Relaxed surfaces of Al3Fe4 (I4/mmm)

Miller indices refer to the conventional cell with roughly a = 2.9 Å, c = 20.2 Å. A slab's termination, or an adsorbate's site, needn't be the most stable one. Unless it was free, the lattice is the bulk crystal's, which may come from another functional.

A (110) slab (30 Al and 40 Fe atoms), relaxed in RPBE:
70
Lattice="4.1617 0 0 0 20.06 0 0 0 22.4633" pbc="T T F"
Al 0 0 6.837
Al 2.081 10.03 6.837
Al 0 2.946 6.856
Al 2.081 7.084 6.856
Al 2.081 12.976 6.856
Al 0 17.114 6.856
Fe 2.081 4.359 7.058
Fe 0 5.671 7.058
Fe 0 14.389 7.058
Fe 2.081 15.701 7.058
Fe 2.081 1.444 7.245
Fe 0 8.586 7.245
Fe 0 11.474 7.245
Fe 2.081 18.616 7.245
Fe 0 1.485 8.983
Fe 2.081 8.545 8.983
Fe 2.081 11.515 8.983
Fe 0 18.575 8.983
Fe 0 4.375 9.107
Fe 2.081 5.655 9.107
Fe 2.081 14.405 9.107
Fe 0 15.685 9.107
Al 2.081 2.938 9.216
Al 0 7.092 9.216
Al 0 12.968 9.216
Al 2.081 17.122 9.216
Al 2.081 0 9.291
Al 0 10.03 9.291
Al 0 0 11.232
Fe 2.081 1.473 11.232
Al 0 2.854 11.232
Fe 2.081 4.411 11.232
Fe 0 5.619 11.232
Al 2.081 7.176 11.232
Fe 0 8.557 11.232
Al 2.081 10.03 11.232
Fe 0 11.503 11.232
Al 2.081 12.884 11.232
Fe 0 14.441 11.232
Fe 2.081 15.649 11.232
Al 0 17.206 11.232
Fe 2.081 18.587 11.232
Al 2.081 0 13.172
Al 2.081 2.938 13.248
Al 0 7.092 13.248
Al 0 10.03 13.172
Al 0 12.968 13.248
Al 2.081 17.122 13.248
Fe 0 4.375 13.356
Fe 2.081 5.655 13.356
Fe 2.081 14.405 13.356
Fe 0 15.685 13.356
Fe 0 1.485 13.48
Fe 2.081 8.545 13.48
Fe 2.081 11.515 13.48
Fe 0 18.575 13.48
Fe 2.081 1.444 15.219
Fe 0 8.586 15.219
Fe 0 11.474 15.219
Fe 2.081 18.616 15.219
Fe 2.081 4.359 15.405
Fe 0 5.671 15.405
Fe 0 14.389 15.405
Fe 2.081 15.701 15.405
Al 0 0 15.627
Al 0 2.946 15.608
Al 2.081 7.084 15.608
Al 2.081 10.03 15.627
Al 2.081 12.976 15.608
Al 0 17.114 15.608

A (110) slab with H added as an adsorbate (60 Al, 80 Fe and 1 H atoms), relaxed in RPBE with the first 84 atoms held:
141
Lattice="8.3233 0 0 0 20.06 0 0 0 22.4633" pbc="T T F"
Al 0 0 5.587
Al 4.162 0 5.587
Al 0 2.946 5.606
Al 4.162 2.946 5.606
Al 2.081 7.084 5.606
Al 6.242 7.084 5.606
Al 2.081 10.03 5.587
Al 6.242 10.03 5.587
Al 2.081 12.976 5.606
Al 6.242 12.976 5.606
Al 0 17.114 5.606
Al 4.162 17.114 5.606
Fe 2.081 4.359 5.808
Fe 6.242 4.359 5.808
Fe 0 5.671 5.808
Fe 4.162 5.671 5.808
Fe 0 14.389 5.808
Fe 4.162 14.389 5.808
Fe 2.081 15.701 5.808
Fe 6.242 15.701 5.808
Fe 2.081 1.444 5.995
Fe 6.242 1.444 5.995
Fe 0 8.586 5.995
Fe 4.162 8.586 5.995
Fe 0 11.474 5.995
Fe 4.162 11.474 5.995
Fe 2.081 18.616 5.995
Fe 6.242 18.616 5.995
Fe 0 1.485 7.733
Fe 4.162 1.485 7.733
Fe 2.081 8.545 7.733
Fe 6.242 8.545 7.733
Fe 2.081 11.515 7.733
Fe 6.242 11.515 7.733
Fe 0 18.575 7.733
Fe 4.162 18.575 7.733
Fe 0 4.375 7.857
Fe 4.162 4.375 7.857
Fe 2.081 5.655 7.857
Fe 6.242 5.655 7.857
Fe 2.081 14.405 7.857
Fe 6.242 14.405 7.857
Fe 0 15.685 7.857
Fe 4.162 15.685 7.857
Al 2.081 0 8.041
Al 6.242 0 8.041
Al 2.081 2.938 7.966
Al 6.242 2.938 7.966
Al 0 7.092 7.966
Al 4.162 7.092 7.966
Al 0 10.03 8.041
Al 4.162 10.03 8.041
Al 0 12.968 7.966
Al 4.162 12.968 7.966
Al 2.081 17.122 7.966
Al 6.242 17.122 7.966
Al 0 0 9.982
Al 4.162 0 9.982
Fe 2.081 1.473 9.982
Fe 6.242 1.473 9.982
Al 0 2.854 9.982
Al 4.162 2.854 9.982
Fe 2.081 4.411 9.982
Fe 6.242 4.411 9.982
Fe 0 5.619 9.982
Fe 4.162 5.619 9.982
Al 2.081 7.176 9.982
Al 6.242 7.176 9.982
Fe 0 8.557 9.982
Fe 4.162 8.557 9.982
Al 2.081 10.03 9.982
Al 6.242 10.03 9.982
Fe 0 11.503 9.982
Fe 4.162 11.503 9.982
Al 2.081 12.884 9.982
Al 6.242 12.884 9.982
Fe 0 14.441 9.982
Fe 4.162 14.441 9.982
Fe 2.081 15.649 9.982
Fe 6.242 15.649 9.982
Al 0 17.206 9.982
Al 4.162 17.206 9.982
Fe 2.081 18.587 9.982
Fe 6.242 18.587 9.982
Al 2.081 0 11.923
Al 6.242 0 11.923
Al 0 10.03 11.931
Al 4.162 10.03 11.924
Al 2.08 2.938 11.997
Al 6.243 2.938 11.997
Al 0 7.106 12.009
Al 4.162 7.092 11.998
Al 0 12.954 12.009
Al 4.162 12.968 11.998
Al 2.08 17.122 11.997
Al 6.243 17.122 11.997
Fe 0 4.38 12.11
Fe 4.162 4.375 12.106
Fe 2.08 5.658 12.102
Fe 6.243 5.658 12.102
Fe 2.08 14.402 12.102
Fe 6.243 14.402 12.102
Fe 0 15.68 12.11
Fe 4.162 15.685 12.106
Fe 0 1.485 12.227
Fe 4.162 1.486 12.227
Fe 2.089 8.545 12.208
Fe 6.235 8.545 12.208
Fe 2.089 11.515 12.208
Fe 6.235 11.515 12.208
Fe 0 18.575 12.227
Fe 4.162 18.574 12.227
Fe 2.08 1.447 13.97
Fe 6.243 1.447 13.97
Fe 0 8.576 14.005
Fe 4.162 8.574 13.976
Fe 0 11.484 14.005
Fe 4.162 11.486 13.976
Fe 2.08 18.613 13.97
Fe 6.243 18.613 13.97
Fe 2.082 4.36 14.152
Fe 6.241 4.36 14.152
Fe 0 5.677 14.162
Fe 4.162 5.675 14.155
Fe 0 14.383 14.162
Fe 4.162 14.385 14.155
Fe 2.082 15.7 14.152
Fe 6.241 15.7 14.152
Al 2.08 7.088 14.342
Al 6.244 7.088 14.342
Al 2.1 10.03 14.303
Al 6.223 10.03 14.303
Al 2.08 12.972 14.342
Al 6.244 12.972 14.342
Al 0 0 14.374
Al 4.162 0 14.372
Al 0 2.948 14.356
Al 4.162 2.945 14.356
Al 0 17.112 14.356
Al 4.162 17.115 14.356
H 0 10.031 15

A (110) slab (60 Al and 80 Fe atoms), relaxed in RPBE with the first 84 atoms held:
140
Lattice="8.3233 0 0 0 20.06 0 0 0 22.4633" pbc="T T F"
Al 0 0 5.587
Al 4.162 0 5.587
Al 0 2.946 5.606
Al 4.162 2.946 5.606
Al 2.081 7.084 5.606
Al 6.242 7.084 5.606
Al 2.081 10.03 5.587
Al 6.242 10.03 5.587
Al 2.081 12.976 5.606
Al 6.242 12.976 5.606
Al 0 17.114 5.606
Al 4.162 17.114 5.606
Fe 2.081 4.359 5.808
Fe 6.242 4.359 5.808
Fe 0 5.671 5.808
Fe 4.162 5.671 5.808
Fe 0 14.389 5.808
Fe 4.162 14.389 5.808
Fe 2.081 15.701 5.808
Fe 6.242 15.701 5.808
Fe 2.081 1.444 5.995
Fe 6.242 1.444 5.995
Fe 0 8.586 5.995
Fe 4.162 8.586 5.995
Fe 0 11.474 5.995
Fe 4.162 11.474 5.995
Fe 2.081 18.616 5.995
Fe 6.242 18.616 5.995
Fe 0 1.485 7.733
Fe 4.162 1.485 7.733
Fe 2.081 8.545 7.733
Fe 6.242 8.545 7.733
Fe 2.081 11.515 7.733
Fe 6.242 11.515 7.733
Fe 0 18.575 7.733
Fe 4.162 18.575 7.733
Fe 0 4.375 7.857
Fe 4.162 4.375 7.857
Fe 2.081 5.655 7.857
Fe 6.242 5.655 7.857
Fe 2.081 14.405 7.857
Fe 6.242 14.405 7.857
Fe 0 15.685 7.857
Fe 4.162 15.685 7.857
Al 2.081 0 8.041
Al 6.242 0 8.041
Al 2.081 2.938 7.966
Al 6.242 2.938 7.966
Al 0 7.092 7.966
Al 4.162 7.092 7.966
Al 0 10.03 8.041
Al 4.162 10.03 8.041
Al 0 12.968 7.966
Al 4.162 12.968 7.966
Al 2.081 17.122 7.966
Al 6.242 17.122 7.966
Al 0 0 9.982
Al 4.162 0 9.982
Fe 2.081 1.473 9.982
Fe 6.242 1.473 9.982
Al 0 2.854 9.982
Al 4.162 2.854 9.982
Fe 2.081 4.411 9.982
Fe 6.242 4.411 9.982
Fe 0 5.619 9.982
Fe 4.162 5.619 9.982
Al 2.081 7.176 9.982
Al 6.242 7.176 9.982
Fe 0 8.557 9.982
Fe 4.162 8.557 9.982
Al 2.081 10.03 9.982
Al 6.242 10.03 9.982
Fe 0 11.503 9.982
Fe 4.162 11.503 9.982
Al 2.081 12.884 9.982
Al 6.242 12.884 9.982
Fe 0 14.441 9.982
Fe 4.162 14.441 9.982
Fe 2.081 15.649 9.982
Fe 6.242 15.649 9.982
Al 0 17.206 9.982
Al 4.162 17.206 9.982
Fe 2.081 18.587 9.982
Fe 6.242 18.587 9.982
Al 2.081 0 11.922
Al 6.242 0 11.922
Al 0 10.03 11.921
Al 4.162 10.03 11.922
Al 2.081 2.938 11.998
Al 6.243 2.938 11.998
Al 0 7.093 11.997
Al 4.162 7.093 11.998
Al 0 12.967 11.997
Al 4.162 12.967 11.998
Al 2.081 17.122 11.998
Al 6.243 17.122 11.998
Fe 0 4.375 12.105
Fe 4.162 4.374 12.106
Fe 2.081 5.657 12.106
Fe 6.242 5.657 12.106
Fe 2.081 14.403 12.106
Fe 6.242 14.403 12.106
Fe 0 15.685 12.105
Fe 4.162 15.686 12.106
Fe 0 1.485 12.227
Fe 4.162 1.486 12.226
Fe 2.081 8.544 12.223
Fe 6.242 8.544 12.223
Fe 2.081 11.516 12.223
Fe 6.242 11.516 12.223
Fe 0 18.575 12.227
Fe 4.162 18.574 12.226
Fe 2.081 1.446 13.97
Fe 6.243 1.446 13.97
Fe 0 8.586 13.969
Fe 4.162 8.588 13.97
Fe 0 11.474 13.969
Fe 4.162 11.472 13.97
Fe 2.081 18.614 13.97
Fe 6.243 18.614 13.97
Fe 2.08 4.36 14.156
Fe 6.243 4.36 14.156
Fe 0 5.673 14.156
Fe 4.162 5.672 14.156
Fe 0 14.387 14.156
Fe 4.162 14.388 14.156
Fe 2.08 15.7 14.156
Fe 6.243 15.7 14.156
Al 0 0 14.373
Al 4.162 0 14.372
Al 0 2.946 14.356
Al 4.162 2.945 14.356
Al 2.081 7.087 14.355
Al 6.242 7.087 14.355
Al 2.08 10.03 14.37
Al 6.244 10.03 14.37
Al 2.081 12.973 14.355
Al 6.242 12.973 14.355
Al 0 17.114 14.356
Al 4.162 17.115 14.356

A (110) slab with CH3 added as an adsorbate (60 Al, 1 C, 80 Fe and 3 H atoms, net moment 0.5 μB), relaxed in RPBE with the first 84 atoms held:
144
Lattice="8.3233 0 0 0 20.06 0 0 0 22.4633" pbc="T T F"
Al 0 0 5.587
Al 4.162 0 5.587
Al 0 2.946 5.606
Al 4.162 2.946 5.606
Al 2.081 7.084 5.606
Al 6.242 7.084 5.606
Al 2.081 10.03 5.587
Al 6.242 10.03 5.587
Al 2.081 12.976 5.606
Al 6.242 12.976 5.606
Al 0 17.114 5.606
Al 4.162 17.114 5.606
Fe 2.081 4.359 5.808
Fe 6.242 4.359 5.808
Fe 0 5.671 5.808
Fe 4.162 5.671 5.808
Fe 0 14.389 5.808
Fe 4.162 14.389 5.808
Fe 2.081 15.701 5.808
Fe 6.242 15.701 5.808
Fe 2.081 1.444 5.995
Fe 6.242 1.444 5.995
Fe 0 8.586 5.995
Fe 4.162 8.586 5.995
Fe 0 11.474 5.995
Fe 4.162 11.474 5.995
Fe 2.081 18.616 5.995
Fe 6.242 18.616 5.995
Fe 0 1.485 7.733
Fe 4.162 1.485 7.733
Fe 2.081 8.545 7.733
Fe 6.242 8.545 7.733
Fe 2.081 11.515 7.733
Fe 6.242 11.515 7.733
Fe 0 18.575 7.733
Fe 4.162 18.575 7.733
Fe 0 4.375 7.857
Fe 4.162 4.375 7.857
Fe 2.081 5.655 7.857
Fe 6.242 5.655 7.857
Fe 2.081 14.405 7.857
Fe 6.242 14.405 7.857
Fe 0 15.685 7.857
Fe 4.162 15.685 7.857
Al 2.081 0 8.041
Al 6.242 0 8.041
Al 2.081 2.938 7.966
Al 6.242 2.938 7.966
Al 0 7.092 7.966
Al 4.162 7.092 7.966
Al 0 10.03 8.041
Al 4.162 10.03 8.041
Al 0 12.968 7.966
Al 4.162 12.968 7.966
Al 2.081 17.122 7.966
Al 6.242 17.122 7.966
Al 0 0 9.982
Al 4.162 0 9.982
Fe 2.081 1.473 9.982
Fe 6.242 1.473 9.982
Al 0 2.854 9.982
Al 4.162 2.854 9.982
Fe 2.081 4.411 9.982
Fe 6.242 4.411 9.982
Fe 0 5.619 9.982
Fe 4.162 5.619 9.982
Al 2.081 7.176 9.982
Al 6.242 7.176 9.982
Fe 0 8.557 9.982
Fe 4.162 8.557 9.982
Al 2.081 10.03 9.982
Al 6.242 10.03 9.982
Fe 0 11.503 9.982
Fe 4.162 11.503 9.982
Al 2.081 12.884 9.982
Al 6.242 12.884 9.982
Fe 0 14.441 9.982
Fe 4.162 14.441 9.982
Fe 2.081 15.649 9.982
Fe 6.242 15.649 9.982
Al 0 17.206 9.982
Al 4.162 17.206 9.982
Fe 2.081 18.587 9.982
Fe 6.242 18.587 9.982
Al 2.085 0.013 11.979
Al 2.105 2.917 12.027
Al 6.245 2.904 11.991
Al 0.008 7.129 11.998
Al 4.158 7.126 12.012
Al 4.151 10.032 11.96
Al 8.313 10.03 11.962
Al 4.15 12.935 12.009
Al 8.312 12.935 12.01
Al 6.234 17.149 12.007
Al 2.067 17.151 12.009
Al 6.234 20.054 11.953
Fe 0.021 4.37 12.101
Fe 4.182 4.395 12.102
Fe 6.266 5.664 12.082
Fe 2.073 14.403 12.109
Fe 6.236 14.403 12.111
Fe 4.153 15.685 12.109
Fe 8.316 15.681 12.108
Fe 4.149 1.464 12.179
Fe 8.318 1.482 12.191
Fe 2.103 5.638 12.151
Fe 2.063 8.56 12.189
Fe 6.223 8.557 12.181
Fe 2.059 11.504 12.184
Fe 6.221 11.506 12.185
Fe 4.141 18.571 12.18
Fe 8.306 18.583 12.178
Fe 6.715 1.424 13.989
Fe 0.471 8.575 14.014
Fe 4.632 8.587 14.008
Fe 0.481 11.473 14.007
Fe 4.643 11.477 14.008
Fe 2.56 18.607 14
Fe 6.712 18.608 14.005
Fe 2.56 1.505 14.073
Fe 6.662 4.413 14.125
Fe 0.425 5.691 14.132
Al 4.649 2.943 14.234
Fe 4.558 5.645 14.151
Fe 0.453 14.399 14.166
Fe 4.616 14.398 14.164
Fe 2.533 15.682 14.168
Fe 6.695 15.686 14.168
Al 4.609 0.005 14.283
Al 0.358 2.945 14.312
Fe 2.465 4.311 14.269
Al 6.66 7.102 14.328
Al 2.543 10.031 14.312
Al 6.705 10.029 14.309
Al 2.537 12.953 14.347
Al 6.7 12.953 14.348
Al 0.453 17.132 14.341
Al 4.615 17.129 14.344
Al 0.456 20.04 14.27
Al 2.524 7.104 14.352
C 1.864 2.858 15.926
H 2.452 1.955 16.204
H 2.409 3.735 16.343
H 0.937 2.788 16.527

A (110) slab with CH3 added as an adsorbate (60 Al, 1 C, 80 Fe and 3 H atoms, net moment 0.4 μB), relaxed in RPBE with the first 84 atoms held:
144
Lattice="8.3233 0 0 0 20.06 0 0 0 22.4633" pbc="T T F"
Al 0 0 5.587
Al 4.162 0 5.587
Al 0 2.946 5.606
Al 4.162 2.946 5.606
Al 2.081 7.084 5.606
Al 6.242 7.084 5.606
Al 2.081 10.03 5.587
Al 6.242 10.03 5.587
Al 2.081 12.976 5.606
Al 6.242 12.976 5.606
Al 0 17.114 5.606
Al 4.162 17.114 5.606
Fe 2.081 4.359 5.808
Fe 6.242 4.359 5.808
Fe 0 5.671 5.808
Fe 4.162 5.671 5.808
Fe 0 14.389 5.808
Fe 4.162 14.389 5.808
Fe 2.081 15.701 5.808
Fe 6.242 15.701 5.808
Fe 2.081 1.444 5.995
Fe 6.242 1.444 5.995
Fe 0 8.586 5.995
Fe 4.162 8.586 5.995
Fe 0 11.474 5.995
Fe 4.162 11.474 5.995
Fe 2.081 18.616 5.995
Fe 6.242 18.616 5.995
Fe 0 1.485 7.733
Fe 4.162 1.485 7.733
Fe 2.081 8.545 7.733
Fe 6.242 8.545 7.733
Fe 2.081 11.515 7.733
Fe 6.242 11.515 7.733
Fe 0 18.575 7.733
Fe 4.162 18.575 7.733
Fe 0 4.375 7.857
Fe 4.162 4.375 7.857
Fe 2.081 5.655 7.857
Fe 6.242 5.655 7.857
Fe 2.081 14.405 7.857
Fe 6.242 14.405 7.857
Fe 0 15.685 7.857
Fe 4.162 15.685 7.857
Al 2.081 0 8.041
Al 6.242 0 8.041
Al 2.081 2.938 7.966
Al 6.242 2.938 7.966
Al 0 7.092 7.966
Al 4.162 7.092 7.966
Al 0 10.03 8.041
Al 4.162 10.03 8.041
Al 0 12.968 7.966
Al 4.162 12.968 7.966
Al 2.081 17.122 7.966
Al 6.242 17.122 7.966
Al 0 0 9.982
Al 4.162 0 9.982
Fe 2.081 1.473 9.982
Fe 6.242 1.473 9.982
Al 0 2.854 9.982
Al 4.162 2.854 9.982
Fe 2.081 4.411 9.982
Fe 6.242 4.411 9.982
Fe 0 5.619 9.982
Fe 4.162 5.619 9.982
Al 2.081 7.176 9.982
Al 6.242 7.176 9.982
Fe 0 8.557 9.982
Fe 4.162 8.557 9.982
Al 2.081 10.03 9.982
Al 6.242 10.03 9.982
Fe 0 11.503 9.982
Fe 4.162 11.503 9.982
Al 2.081 12.884 9.982
Al 6.242 12.884 9.982
Fe 0 14.441 9.982
Fe 4.162 14.441 9.982
Fe 2.081 15.649 9.982
Fe 6.242 15.649 9.982
Al 0 17.206 9.982
Al 4.162 17.206 9.982
Fe 2.081 18.587 9.982
Fe 6.242 18.587 9.982
Al 2.072 0.01 11.952
Al 6.245 -0.002 11.965
Al 2.077 2.905 12.011
Al 6.236 2.904 12.01
Al 4.158 7.126 12.011
Al 8.318 7.125 12.01
Al 4.159 10.028 11.96
Al 8.317 10.03 11.963
Al 4.156 12.925 12
Al 0.017 12.958 12.028
Al 2.097 17.137 12.033
Al 6.234 17.164 11.988
Fe 4.161 4.374 12.11
Fe 8.322 4.373 12.111
Fe 2.08 5.657 12.11
Fe 6.242 5.656 12.11
Fe 2.104 14.418 12.129
Fe 6.246 14.395 12.085
Fe 0.008 15.684 12.147
Fe 4.17 15.678 12.106
Fe 4.147 1.472 12.189
Fe 8.308 1.476 12.187
Fe 2.065 8.553 12.183
Fe 6.228 8.557 12.186
Fe 2.065 11.49 12.17
Fe 6.236 11.512 12.182
Fe 4.148 18.605 12.166
Fe 8.321 18.582 12.18
Fe 2.579 1.446 14.016
Fe 6.738 1.448 14.012
Fe 0.494 8.587 14.008
Fe 4.658 8.587 14.011
Fe 0.484 11.495 14.005
Fe 4.657 11.468 14.004
Fe 2.578 18.644 13.972
Fe 6.748 18.588 14.005
Fe 4.59 14.404 14.124
Fe 6.663 15.695 14.109
Fe 2.553 4.373 14.165
Fe 6.715 4.372 14.166
Fe 0.473 5.66 14.165
Fe 4.633 5.66 14.166
Al 2.553 7.108 14.349
Al 6.715 7.107 14.349
Al 2.553 10.034 14.306
Al 6.724 10.034 14.313
Al 2.543 12.931 14.298
Al 6.683 12.969 14.337
Fe 0.445 14.412 14.277
Fe 2.48 15.691 14.269
Al 0.465 17.145 14.342
Al 4.591 17.135 14.282
Al 0.471 20.057 14.318
Al 4.655 20.052 14.307
Al 0.474 2.926 14.351
Al 4.635 2.927 14.351
C 1.251 15.737 16.067
H 0.671 14.846 16.401
H 2.254 15.662 16.532
H 0.755 16.592 16.564

A (110) slab with CH3 added as an adsorbate (60 Al, 1 C, 80 Fe and 3 H atoms), relaxed in RPBE with the first 84 atoms held:
144
Lattice="8.3233 0 0 0 20.06 0 0 0 22.4633" pbc="T T F"
Al 0 0 5.587
Al 4.162 0 5.587
Al 0 2.946 5.606
Al 4.162 2.946 5.606
Al 2.081 7.084 5.606
Al 6.242 7.084 5.606
Al 2.081 10.03 5.587
Al 6.242 10.03 5.587
Al 2.081 12.976 5.606
Al 6.242 12.976 5.606
Al 0 17.114 5.606
Al 4.162 17.114 5.606
Fe 2.081 4.359 5.808
Fe 6.242 4.359 5.808
Fe 0 5.671 5.808
Fe 4.162 5.671 5.808
Fe 0 14.389 5.808
Fe 4.162 14.389 5.808
Fe 2.081 15.701 5.808
Fe 6.242 15.701 5.808
Fe 2.081 1.444 5.995
Fe 6.242 1.444 5.995
Fe 0 8.586 5.995
Fe 4.162 8.586 5.995
Fe 0 11.474 5.995
Fe 4.162 11.474 5.995
Fe 2.081 18.616 5.995
Fe 6.242 18.616 5.995
Fe 0 1.485 7.733
Fe 4.162 1.485 7.733
Fe 2.081 8.545 7.733
Fe 6.242 8.545 7.733
Fe 2.081 11.515 7.733
Fe 6.242 11.515 7.733
Fe 0 18.575 7.733
Fe 4.162 18.575 7.733
Fe 0 4.375 7.857
Fe 4.162 4.375 7.857
Fe 2.081 5.655 7.857
Fe 6.242 5.655 7.857
Fe 2.081 14.405 7.857
Fe 6.242 14.405 7.857
Fe 0 15.685 7.857
Fe 4.162 15.685 7.857
Al 2.081 0 8.041
Al 6.242 0 8.041
Al 2.081 2.938 7.966
Al 6.242 2.938 7.966
Al 0 7.092 7.966
Al 4.162 7.092 7.966
Al 0 10.03 8.041
Al 4.162 10.03 8.041
Al 0 12.968 7.966
Al 4.162 12.968 7.966
Al 2.081 17.122 7.966
Al 6.242 17.122 7.966
Al 0 0 9.982
Al 4.162 0 9.982
Fe 2.081 1.473 9.982
Fe 6.242 1.473 9.982
Al 0 2.854 9.982
Al 4.162 2.854 9.982
Fe 2.081 4.411 9.982
Fe 6.242 4.411 9.982
Fe 0 5.619 9.982
Fe 4.162 5.619 9.982
Al 2.081 7.176 9.982
Al 6.242 7.176 9.982
Fe 0 8.557 9.982
Fe 4.162 8.557 9.982
Al 2.081 10.03 9.982
Al 6.242 10.03 9.982
Fe 0 11.503 9.982
Fe 4.162 11.503 9.982
Al 2.081 12.884 9.982
Al 6.242 12.884 9.982
Fe 0 14.441 9.982
Fe 4.162 14.441 9.982
Fe 2.081 15.649 9.982
Fe 6.242 15.649 9.982
Al 0 17.206 9.982
Al 4.162 17.206 9.982
Fe 2.081 18.587 9.982
Fe 6.242 18.587 9.982
Al 2.075 0 11.949
Al 6.237 0 11.955
Al 2.086 2.917 12.003
Al 6.233 2.899 12.028
Al 0.007 7.128 12.008
Al 4.168 7.128 12.011
Al 0.011 10.03 11.961
Al 4.174 10.03 11.961
Al 0.008 12.932 12.008
Al 4.17 12.932 12.01
Al 2.087 17.143 12.003
Al 6.235 17.16 12.026
Fe 4.158 4.389 12.098
Fe 8.316 4.382 12.095
Fe 2.076 5.661 12.11
Fe 6.237 5.656 12.111
Fe 2.078 14.4 12.109
Fe 6.239 14.404 12.11
Fe 4.16 15.672 12.098
Fe 8.319 15.678 12.096
Fe 0.004 1.477 12.183
Fe 4.177 1.473 12.195
Fe 2.102 8.558 12.185
Fe 6.264 8.556 12.185
Fe 2.103 11.502 12.184
Fe 6.264 11.503 12.185
Fe 0.004 18.582 12.183
Fe 4.178 18.586 12.195
Fe 1.608 1.49 13.989
Fe 3.684 8.586 14.01
Fe 7.846 8.584 14.01
Fe 3.684 11.474 14.009
Fe 7.846 11.476 14.01
Fe 1.608 18.569 13.988
Fe 5.763 1.416 14.061
Fe 5.764 18.639 14.06
Al 3.623 -0.001 14.221
Al 7.944 -0.001 14.232
Fe 1.655 4.389 14.168
Fe 5.808 4.379 14.176
Fe 3.73 5.665 14.161
Fe 7.883 5.672 14.152
Fe 3.729 14.395 14.16
Fe 7.883 14.39 14.153
Fe 1.654 15.671 14.169
Fe 5.807 15.684 14.176
Al 3.726 2.935 14.325
Al 7.894 2.963 14.301
Al 1.636 7.108 14.345
Al 5.794 7.11 14.35
Al 1.616 10.031 14.31
Al 5.78 10.03 14.31
Al 1.636 12.953 14.345
Al 5.794 12.951 14.349
Al 3.724 17.124 14.325
Al 7.895 17.096 14.303
C 6.437 0 15.797
H 5.859 0.893 16.134
H 5.859 19.171 16.138
H 7.351 0.003 16.424

A (110) slab with H added as an adsorbate (60 Al, 80 Fe and 1 H atoms), relaxed in RPBE with the first 84 atoms held:
141
Lattice="8.3233 0 0 0 20.06 0 0 0 22.4633" pbc="T T F"
Al 0 0 5.587
Al 4.162 0 5.587
Al 0 2.946 5.606
Al 4.162 2.946 5.606
Al 2.081 7.084 5.606
Al 6.242 7.084 5.606
Al 2.081 10.03 5.587
Al 6.242 10.03 5.587
Al 2.081 12.976 5.606
Al 6.242 12.976 5.606
Al 0 17.114 5.606
Al 4.162 17.114 5.606
Fe 2.081 4.359 5.808
Fe 6.242 4.359 5.808
Fe 0 5.671 5.808
Fe 4.162 5.671 5.808
Fe 0 14.389 5.808
Fe 4.162 14.389 5.808
Fe 2.081 15.701 5.808
Fe 6.242 15.701 5.808
Fe 2.081 1.444 5.995
Fe 6.242 1.444 5.995
Fe 0 8.586 5.995
Fe 4.162 8.586 5.995
Fe 0 11.474 5.995
Fe 4.162 11.474 5.995
Fe 2.081 18.616 5.995
Fe 6.242 18.616 5.995
Fe 0 1.485 7.733
Fe 4.162 1.485 7.733
Fe 2.081 8.545 7.733
Fe 6.242 8.545 7.733
Fe 2.081 11.515 7.733
Fe 6.242 11.515 7.733
Fe 0 18.575 7.733
Fe 4.162 18.575 7.733
Fe 0 4.375 7.857
Fe 4.162 4.375 7.857
Fe 2.081 5.655 7.857
Fe 6.242 5.655 7.857
Fe 2.081 14.405 7.857
Fe 6.242 14.405 7.857
Fe 0 15.685 7.857
Fe 4.162 15.685 7.857
Al 2.081 0 8.041
Al 6.242 0 8.041
Al 2.081 2.938 7.966
Al 6.242 2.938 7.966
Al 0 7.092 7.966
Al 4.162 7.092 7.966
Al 0 10.03 8.041
Al 4.162 10.03 8.041
Al 0 12.968 7.966
Al 4.162 12.968 7.966
Al 2.081 17.122 7.966
Al 6.242 17.122 7.966
Al 0 0 9.982
Al 4.162 0 9.982
Fe 2.081 1.473 9.982
Fe 6.242 1.473 9.982
Al 0 2.854 9.982
Al 4.162 2.854 9.982
Fe 2.081 4.411 9.982
Fe 6.242 4.411 9.982
Fe 0 5.619 9.982
Fe 4.162 5.619 9.982
Al 2.081 7.176 9.982
Al 6.242 7.176 9.982
Fe 0 8.557 9.982
Fe 4.162 8.557 9.982
Al 2.081 10.03 9.982
Al 6.242 10.03 9.982
Fe 0 11.503 9.982
Fe 4.162 11.503 9.982
Al 2.081 12.884 9.982
Al 6.242 12.884 9.982
Fe 0 14.441 9.982
Fe 4.162 14.441 9.982
Fe 2.081 15.649 9.982
Fe 6.242 15.649 9.982
Al 0 17.206 9.982
Al 4.162 17.206 9.982
Fe 2.081 18.587 9.982
Fe 6.242 18.587 9.982
Al 6.243 0 11.943
Al 2.073 0 11.96
Al 2.083 2.911 12.009
Al 6.241 2.904 12.018
Al 0.005 7.126 12.01
Al 4.166 7.127 12.01
Al 0.007 10.03 11.962
Al 4.169 10.03 11.962
Al 0.005 12.934 12.01
Al 4.168 12.933 12.01
Al 2.085 17.148 12.009
Al 6.242 17.155 12.016
Fe 4.159 4.378 12.103
Fe 8.32 4.378 12.103
Fe 2.078 5.657 12.112
Fe 6.239 5.655 12.114
Fe 2.08 14.403 12.111
Fe 6.241 14.406 12.112
Fe 4.161 15.682 12.103
Fe 8.322 15.682 12.103
Fe 0.004 1.476 12.184
Fe 4.173 1.47 12.189
Fe 2.097 8.556 12.185
Fe 6.259 8.556 12.185
Fe 2.097 11.504 12.185
Fe 6.259 11.503 12.185
Fe 0.005 18.583 12.184
Fe 4.174 18.589 12.189
Fe 5.758 1.425 14.022
Fe 1.597 1.473 14.009
Fe 3.671 8.584 14.011
Fe 7.832 8.583 14.011
Fe 3.671 11.477 14.01
Fe 7.832 11.477 14.01
Fe 1.596 18.587 14.008
Fe 5.759 18.63 14.021
Al 7.922 -0.001 14.239
Fe 1.631 4.377 14.172
Fe 5.787 4.368 14.172
Fe 3.708 5.658 14.163
Fe 7.866 5.663 14.159
Fe 3.707 14.402 14.162
Fe 7.866 14.399 14.16
Fe 1.631 15.683 14.172
Fe 5.786 15.694 14.171
Al 3.65 -0.001 14.281
Al 3.711 2.926 14.342
Al 7.87 2.942 14.332
Al 1.62 7.105 14.348
Al 1.605 10.031 14.31
Al 5.766 10.03 14.311
Al 1.619 12.955 14.349
Al 5.779 12.956 14.349
Al 3.71 17.134 14.342
Al 7.87 17.117 14.334
Al 5.779 7.105 14.35
H 6.206 -0.002 15.013
